Relaxed surfaces of Ti2BN (R-3m)

Miller indices refer to the conventional cell with roughly a = 3.0 Å, c = 31.1 Å. A slab's termination, or an adsorbate's site, needn't be the most stable one. Unless it was free, the lattice is the bulk crystal's, which may come from another functional.

A (01-18) slab (10 B, 10 N and 20 Ti atoms), relaxed in r2SCAN:
40
Lattice="3.0083 0 0 0 12.522 0 0 0 24.0588" pbc="T T F"
B 0 4.887 7.429
N 0 8.128 7.448
Ti 1.504 9.454 7.52
Ti 1.504 6.607 7.622
N 1.504 0.995 7.826
B 1.504 4.287 7.891
Ti 0 2.517 7.981
Ti 0 12.193 8.02
B 1.504 3.408 9.522
Ti 0 8.114 9.598
Ti 0 5.182 9.745
N 1.504 6.689 9.685
N 0 12.052 10.03
Ti 1.504 1.087 10.057
Ti 1.504 10.62 10.105
B 0 2.869 10.216
B 0 1.955 11.695
Ti 1.504 6.684 11.757
Ti 1.504 3.75 11.887
N 0 5.287 11.871
N 1.504 10.597 12.187
Ti 0 12.134 12.172
Ti 0 9.199 12.302
B 1.504 1.407 12.364
B 1.504 0.492 13.843
Ti 0 2.275 14.002
N 1.504 3.832 14.029
Ti 0 5.264 13.954
Ti 1.504 10.702 14.313
N 0 9.195 14.374
Ti 1.504 7.77 14.46
B 0 12.476 14.536
Ti 1.504 3.691 16.039
Ti 1.504 0.845 16.078
N 0 2.367 16.233
B 0 11.597 16.168
Ti 0 9.276 16.437
Ti 0 6.429 16.539
N 1.504 7.755 16.611
B 1.504 10.997 16.63

A (0 1 -1 11) slab (12 B, 12 N and 24 Ti atoms), relaxed in r2SCAN:
48
Lattice="3.0083 0 0 1.5042 14.1347 0 0 0 25.2184" pbc="T T F"
N 1.504 6.154 7.399
Ti 3.008 4.845 7.455
B 3.008 10.084 7.582
Ti 3.008 7.658 7.779
B 1.504 9.42 7.95
Ti 1.504 11.76 8.033
N 3.008 13.299 8.091
Ti 3.008 0.48 8.333
Ti 1.504 2.969 9.29
N 3.008 4.371 9.367
B 1.504 8.302 9.435
Ti 1.504 5.927 9.622
Ti 3.008 10.027 9.913
B 3.008 7.668 10.045
N 1.504 11.532 10.081
Ti 3.008 12.956 10.212
Ti 3.008 1.181 11.141
N 1.504 2.609 11.269
B 3.008 6.533 11.366
Ti 3.008 4.142 11.502
Ti 1.504 8.289 11.812
B 1.504 5.899 11.959
N 3.008 9.81 12.032
Ti 1.504 11.208 12.13
Ti 3.008 13.588 13.088
N 3.008 0.852 13.186
B 1.504 4.762 13.259
Ti 1.504 2.373 13.406
Ti 3.008 6.519 13.716
B 3.008 4.129 13.853
N 1.504 8.053 13.95
Ti 3.008 9.481 14.078
Ti 1.504 11.841 15.006
N 3.008 13.264 15.138
B 3.008 2.994 15.173
Ti 3.008 0.635 15.306
Ti 1.504 4.735 15.596
B 1.504 2.36 15.783
N 3.008 6.291 15.852
Ti 1.504 7.692 15.928
Ti 3.008 10.182 16.885
N 1.504 11.497 17.127
Ti 3.008 13.037 17.186
B 1.504 1.241 17.269
Ti 3.008 3.003 17.439
B 3.008 0.577 17.636
N 1.504 4.507 17.819
Ti 3.008 5.817 17.763

A (0001) slab (4 B, 4 N and 8 Ti atoms), relaxed in r2SCAN:
16
Lattice="3.0083 0 0 -1.5042 2.6053 0 0 0 33.1046" pbc="T T F"
Ti 0 0 7.401
N 1.504 0.868 8.427
Ti 0 1.737 9.722
B 0 0 11.316
B 1.504 0.868 11.369
Ti 0 1.737 12.965
N 0 0 14.244
Ti 1.504 0.868 15.338
Ti 0 1.737 17.766
N 0 0 18.861
Ti 1.504 0.868 20.14
B 0 1.737 21.735
B 0 0 21.789
Ti 1.504 0.868 23.383
N 0 1.737 24.678
Ti 0 0 25.703

A (01-15) slab (10 B, 10 N and 20 Ti atoms), relaxed in r2SCAN with the first 16 atoms held:
40
Lattice="3.0083 0 0 1.5042 11.2866 0 0 0 26.5343" pbc="T T F"
Ti 1.504 6.769 11.002
B 3.008 4.967 11.192
B 1.504 4.576 11.97
Ti 3.008 2.774 12.16
N 1.504 1.26 12.469
Ti 3.008 8.625 12.716
Ti 1.504 11.203 12.85
N 1.504 7.281 13.097
Ti 3.008 5.767 13.407
B 1.504 3.964 13.597
B 3.008 3.574 14.375
Ti 1.504 1.772 14.564
N 3.008 0.257 14.874
Ti 1.504 7.622 15.121
Ti 3.008 10.2 15.255
N 3.008 6.279 15.502
Ti 3.008 4.673 7.507
N 1.504 3.271 7.592
Ti 3.008 1.976 8.069
Ti 3.008 10.576 8.064
N 1.504 9.225 8.253
B 1.504 5.988 8.748
Ti 3.008 7.813 8.686
B 3.008 5.602 9.55
Ti 1.504 3.805 9.779
N 3.008 2.27 10.072
Ti 1.504 0.899 10.418
Ti 1.504 9.654 10.357
N 3.008 8.27 10.685
Ti 1.504 4.755 15.781
B 3.008 2.96 16.011
B 1.504 2.588 16.809
Ti 3.008 0.733 17
N 3.008 10.525 17.304
Ti 3.008 6.568 17.5
Ti 1.504 9.229 17.533
N 1.504 5.321 17.981
Ti 3.008 3.874 18.106
B 1.504 2.015 18.531
B 3.008 1.835 18.996

A (01-18) slab (8 B, 8 N and 16 Ti atoms), relaxed in RPBE:
32
Lattice="3.0389 0 0 0 12.6333 0 0 0 21.965" pbc="T T F"
B 0 4.906 7.447
N 0 8.166 7.449
Ti 1.519 9.496 7.524
Ti 1.519 6.642 7.653
N 1.519 0.998 7.805
B 1.519 4.311 7.908
Ti 0 2.522 7.982
Ti 0 12.288 8.014
B 1.519 3.41 9.537
Ti 0 8.159 9.637
N 1.519 6.724 9.738
Ti 0 5.205 9.795
N 0 12.141 10.039
Ti 1.519 1.075 10.067
Ti 1.519 10.702 10.118
B 0 2.866 10.233
B 0 1.932 11.732
Ti 1.519 6.73 11.847
Ti 1.519 3.723 11.898
N 0 5.291 11.926
N 1.519 10.708 12.227
Ti 0 12.227 12.17
Ti 0 9.273 12.328
B 1.519 1.388 12.428
Ti 0 2.276 13.983
Ti 0 5.144 13.951
B 1.519 0.487 14.057
N 1.519 3.8 14.16
Ti 1.519 10.79 14.312
Ti 1.519 7.935 14.441
N 0 9.266 14.516
B 0 12.525 14.518

A (01-18) slab with H added as an adsorbate (16 B, 1 H, 16 N and 32 Ti atoms), relaxed in RPBE with the first 32 atoms held:
65
Lattice="6.0778 0 0 0 12.6333 0 0 0 21.965" pbc="T T F"
B 0 4.906 6.197
B 3.039 4.906 6.197
N 0 8.166 6.199
N 3.039 8.166 6.199
Ti 1.519 9.496 6.274
Ti 4.558 9.496 6.274
Ti 1.519 6.642 6.403
Ti 4.558 6.642 6.403
N 1.519 0.998 6.555
N 4.558 0.998 6.555
Ti 0 2.522 6.732
Ti 3.039 2.522 6.732
B 1.519 4.311 6.658
B 4.558 4.311 6.658
Ti 0 12.288 6.764
Ti 3.039 12.288 6.764
B 1.519 3.41 8.287
B 4.558 3.41 8.287
Ti 0 8.159 8.387
Ti 3.039 8.159 8.387
Ti 0 5.205 8.545
Ti 3.039 5.205 8.545
N 1.519 6.724 8.488
N 4.558 6.724 8.488
Ti 1.519 1.075 8.817
Ti 4.558 1.075 8.817
N 0 12.141 8.789
N 3.039 12.141 8.789
Ti 1.519 10.702 8.868
Ti 4.558 10.702 8.868
B 0 2.866 8.983
B 3.039 2.866 8.983
B 0 1.933 10.482
B 3.039 1.932 10.482
Ti 1.517 3.725 10.65
Ti 4.561 3.725 10.65
Ti 1.517 6.732 10.591
Ti 4.561 6.732 10.591
N 0 5.29 10.687
N 3.039 5.293 10.671
Ti 0 12.228 10.922
Ti 3.039 12.224 10.92
N 1.52 10.704 10.979
N 4.557 10.704 10.979
Ti 0 9.268 11.078
Ti 3.039 9.264 11.092
B 1.519 1.387 11.179
B 4.558 1.387 11.179
Ti 0 2.288 12.731
Ti 3.039 2.277 12.729
Ti 3.039 5.14 12.683
Ti 0 5.195 12.727
B 1.519 0.488 12.803
B 4.559 0.488 12.803
N 1.515 3.815 12.901
N 4.563 3.815 12.901
Ti 1.521 10.784 13.061
Ti 4.557 10.784 13.061
Ti 1.495 7.918 13.211
Ti 4.582 7.918 13.211
N 3.039 9.249 13.262
N 0 9.292 13.257
B 0 12.531 13.27
B 3.039 12.529 13.27
H 0 6.736 13.923

A (01-18) slab with H added as an adsorbate (16 B, 1 H, 16 N and 32 Ti atoms), relaxed in RPBE with the first 32 atoms held:
65
Lattice="6.0778 0 0 0 12.6333 0 0 0 21.965" pbc="T T F"
B 0 4.906 6.197
B 3.039 4.906 6.197
N 0 8.166 6.199
N 3.039 8.166 6.199
Ti 1.519 9.496 6.274
Ti 4.558 9.496 6.274
Ti 1.519 6.642 6.403
Ti 4.558 6.642 6.403
N 1.519 0.998 6.555
N 4.558 0.998 6.555
Ti 0 2.522 6.732
Ti 3.039 2.522 6.732
B 1.519 4.311 6.658
B 4.558 4.311 6.658
Ti 0 12.288 6.764
Ti 3.039 12.288 6.764
B 1.519 3.41 8.287
B 4.558 3.41 8.287
Ti 0 8.159 8.387
Ti 3.039 8.159 8.387
Ti 0 5.205 8.545
Ti 3.039 5.205 8.545
N 1.519 6.724 8.488
N 4.558 6.724 8.488
Ti 1.519 1.075 8.817
Ti 4.558 1.075 8.817
N 0 12.141 8.789
N 3.039 12.141 8.789
Ti 1.519 10.702 8.868
Ti 4.558 10.702 8.868
B 0 2.866 8.983
B 3.039 2.866 8.983
B 0 1.934 10.48
B 3.039 1.933 10.48
Ti 1.521 3.728 10.646
Ti 4.557 3.728 10.646
Ti 1.52 6.73 10.593
Ti 4.558 6.73 10.593
N 0 5.293 10.673
N 3.039 5.293 10.674
Ti 0 12.22 10.924
N 1.519 10.703 10.979
N 4.559 10.703 10.979
Ti 3.039 12.225 10.958
Ti 0 9.251 11.054
Ti 3.039 9.267 11.076
B 1.522 1.39 11.177
B 4.556 1.39 11.177
Ti 0 2.289 12.729
Ti 3.039 2.3 12.735
Ti 0 5.156 12.702
Ti 3.039 5.157 12.701
B 1.509 0.503 12.766
B 4.569 0.503 12.766
N 1.52 3.811 12.911
N 4.558 3.811 12.911
Ti 1.484 10.776 13.047
Ti 4.594 10.776 13.047
Ti 1.521 7.932 13.188
Ti 4.557 7.932 13.188
N 0 9.287 13.248
N 3.039 9.272 13.262
B 0 12.542 13.266
B 3.039 12.592 13.312
H 3.039 11.882 14.351
